Relaxed structures: ZrSe5

In ZrSe5, a fraction x of the Zr atoms was replaced by Hf. Every composition used one cell of 12 atoms with 2 of these sites, and the atoms and the lattice relaxed.

ZrSe5 (Cmcm), relaxed in SCAN+rVV10 (VASP):
{"group": "Cmcm", "cell": {"a": 3.702, "b": 13.836, "c": 12.33}, "sites": [["Se", "4c", 0, 0.1783, 0.25], ["Se", "8f", 0, 0.2823, 0.5599], ["Se", "8f", 0, 0.4406, 0.1537], ["Zr", "4c", 0, 0.1761, 0.75]]}

ZrSe5 (Cmcm), relaxed in optB88-vdW (CP2K):
{"group": "Cmcm", "cell": {"a": 3.743, "b": 13.866, "c": 12.508}, "sites": [["Se", "4c", 0, 0.1751, 0.25], ["Se", "8f", 0, 0.2844, 0.5603], ["Se", "8f", 0, 0.4389, 0.1531], ["Zr", "4c", 0, 0.1777, 0.75]]}

HfZrSe10 (Amm2), relaxed in SCAN+rVV10 (VASP):
{"group": "Amm2", "cell": {"a": 12.304, "b": 3.684, "c": 13.791}, "sites": [["Hf", "2b", 0.5, 0, 0.1766], ["Se", "2a", 0, 0, 0.1769], ["Se", "2b", 0.5, 0, 0.821], ["Se", "4c", 0.0965, 0, 0.4405], ["Se", "4c", 0.1908, 0, 0.7169], ["Se", "4c", 0.3117, 0, 0.2815], ["Se", "4c", 0.4032, 0, 0.5622], ["Zr", "2a", 0, 0, 0.8232]]}

HfZrSe10 (Amm2), relaxed in optB88-vdW (CP2K):
{"group": "Amm2", "cell": {"a": 12.498, "b": 3.728, "c": 13.82}, "sites": [["Hf", "2b", 0.5, 0, 0.1787], ["Se", "2a", 0, 0, 0.1735], ["Se", "2b", 0.5, 0, 0.8249], ["Se", "4c", 0.097, 0, 0.4386], ["Se", "4c", 0.1903, 0, 0.7146], ["Se", "4c", 0.3111, 0, 0.2842], ["Se", "4c", 0.4028, 0, 0.5634], ["Zr", "2a", 0, 0, 0.8212]]}

HfSe5 (Cmcm), relaxed in SCAN+rVV10 (VASP):
{"group": "Cmcm", "cell": {"a": 3.668, "b": 13.739, "c": 12.274}, "sites": [["Hf", "4c", 0, 0.1771, 0.75], ["Se", "4c", 0, 0.1778, 0.25], ["Se", "8f", 0, 0.2824, 0.561], ["Se", "8f", 0, 0.438, 0.153]]}

HfSe5 (Cmcm), relaxed in optB88-vdW (CP2K):
{"group": "Cmcm", "cell": {"a": 3.713, "b": 13.771, "c": 12.487}, "sites": [["Hf", "4c", 0, 0.1795, 0.75], ["Se", "4c", 0, 0.1737, 0.25], ["Se", "8f", 0, 0.2851, 0.5606], ["Se", "8f", 0, 0.4364, 0.1527]]}
